Relaxed surfaces of Ag2CdSnTe3S (Cm)

Miller indices refer to the conventional cell with roughly a = 8.9 Å, b = 9.1 Å, c = 7.7 Å, beta = 124.8°. A slab's termination, or an adsorbate's site, needn't be the most stable one. Unless it was free, the lattice is the bulk crystal's, which may come from another functional.

A (001) slab (4 Ag, 2 Cd, 2 S, 2 Sn and 6 Te atoms), relaxed in r2SCAN+rVV10 with the first 6 atoms held:
16
Lattice="6.2362 0 0 -0.1437 6.2345 0 0 0 27.0303" pbc="T T F"
S 3.086 3.158 11.99
Te 6.017 6.157 12.251
Ag 4.549 1.818 13.515
Ag 1.713 4.59 13.515
Te 3.176 0.087 15.21
Te 0.014 3.177 15.21
Ag 1.375 4.6 8.643
Te 3.358 0.154 8.853
Te 5.787 2.8 8.856
Cd 1.547 1.589 10.561
Sn 4.491 4.583 10.555
Sn 1.465 1.493 16.87
Cd 4.624 4.723 16.976
S 0.101 6.172 18.318
Ag 4.726 1.502 18.613
Te 2.782 3.235 18.639

A (010) slab (6 Ag, 3 Cd, 3 S, 3 Sn and 9 Te atoms), relaxed in r2SCAN+rVV10:
24
Lattice="7.6344 0 0 -2.7362 7.2107 0 0 0 27.7418" pbc="T T F"
Te 2.848 1.007 7.086
Ag 0.56 0.656 8.267
Te 1.491 4.356 9.071
Sn 1.139 7.142 9.324
S 6.206 0.847 9.557
Cd -0.888 3.29 9.991
Ag 4.913 7.134 11.404
Ag 2.032 3.517 11.64
Te 2.619 0.756 11.655
Te 4.829 4.377 11.676
Te 6.592 0.787 13.871
Sn -1.322 3.558 13.871
S 1.054 4.274 13.871
Cd 1.236 6.862 13.871
Te 2.619 0.756 16.087
Ag 2.032 3.517 16.101
Te 4.829 4.377 16.066
Ag 4.913 7.134 16.338
Cd -0.888 3.29 17.751
S 6.206 0.847 18.185
Sn 1.139 7.142 18.417
Te 1.491 4.356 18.671
Ag 0.56 0.656 19.475
Te 2.848 1.007 20.656

A (001) slab (4 Ag, 2 Cd, 2 S, 2 Sn and 6 Te atoms), relaxed in r2SCAN+rVV10 with the first 8 atoms held:
16
Lattice="6.2362 0 0 -0.1437 6.2345 0 0 0 25.3352" pbc="T T F"
S 6.085 6.226 10.295
Te 2.923 2.991 10.556
Ag 4.855 1.424 11.82
Ag 1.311 4.887 11.82
Te 3.156 0.011 13.515
Te -0.062 3.155 13.515
Cd 1.553 1.589 15.235
Sn 4.477 4.582 15.164
Te 6.073 2.96 7.178
Te 2.819 6.139 7.178
Sn 1.39 1.422 8.813
Cd 4.556 4.662 8.824
S 3 3.069 16.74
Te 6.091 6.233 17.048
Ag 4.26 1.438 17.804
Ag 1.339 4.292 17.804

A (11-1) slab (6 Ag, 3 Cd, 3 S, 3 Sn and 9 Te atoms), relaxed in r2SCAN+rVV10 with the first 10 atoms held:
24
Lattice="6.2362 0 0 3.0943 7.0645 0 0 0 29.9914" pbc="T T F"
Te 2.923 0.205 11.645
Ag 1.311 2.184 12.773
Te 3.012 4.308 13.228
Cd 7.645 6.553 13.868
S 6.085 1.421 14.654
Ag 4.711 3.427 15.251
Te 6.03 5.718 16.039
Sn 1.239 0.767 16.575
Te 2.779 2.999 17.218
Ag 7.404 4.979 18.346
Te 3.074 1.575 6.925
Ag 4.456 7.038 8.078
Cd 2.031 3.353 8.672
Ag 4.305 0.824 9.255
S 2.895 5.695 9.306
Te 6.048 2.809 10.395
Sn 4.514 5.036 11.038
Te 6.08 0.018 18.801
Cd 4.403 2.192 19.445
S 5.609 4.407 20.098
Ag 4.527 6.575 21.047
Sn 7.801 3.86 21.071
Te 3.41 1.179 21.904
Te 8.379 6.205 22.56

A (130) slab (8 Ag, 4 Cd, 4 S, 4 Sn and 12 Te atoms), relaxed in r2SCAN+rVV10 with the first 13 atoms held:
32
Lattice="7.6344 0 0 -0.2871 11.6996 0 0 0 24.9915" pbc="T T F"
Ag 2.414 4.24 10.49
Te 3.947 9.162 10.605
Cd 1.284 8.23 10.989
Te 2.602 1.606 11.288
Ag 7.599 0.719 11.407
S 1.188 5.838 11.976
Sn 6.509 5.067 12.294
Te -0.134 9.988 12.698
Ag 4.863 9.274 13.239
Te 6.683 2.495 13.354
Cd 4.02 1.564 13.738
Te 5.051 6.64 14.036
Ag 2.414 5.752 14.156
Te 2.378 0.76 7.281
Te 1.699 3.433 7.74
Te 0.634 8.093 8.271
Ag 0.229 10.728 8.45
Cd 6.909 3.071 8.998
S 6.334 0.626 9.185
Ag 5.881 7.732 9.36
Sn 3.977 0.034 9.544
Te 5.13 5.036 9.884
S 3.549 10.851 14.663
Sn 1.237 10.014 15.109
Te 2.74 3.33 15.527
Ag 0.138 2.324 16.026
Cd 6.983 6.065 15.973
Te 1.695 7.517 16.242
Ag 5.304 11.465 16.195
Te 0.124 11.501 17.144
Sn 4.84 2.451 17.275
S 6.628 4.117 17.459
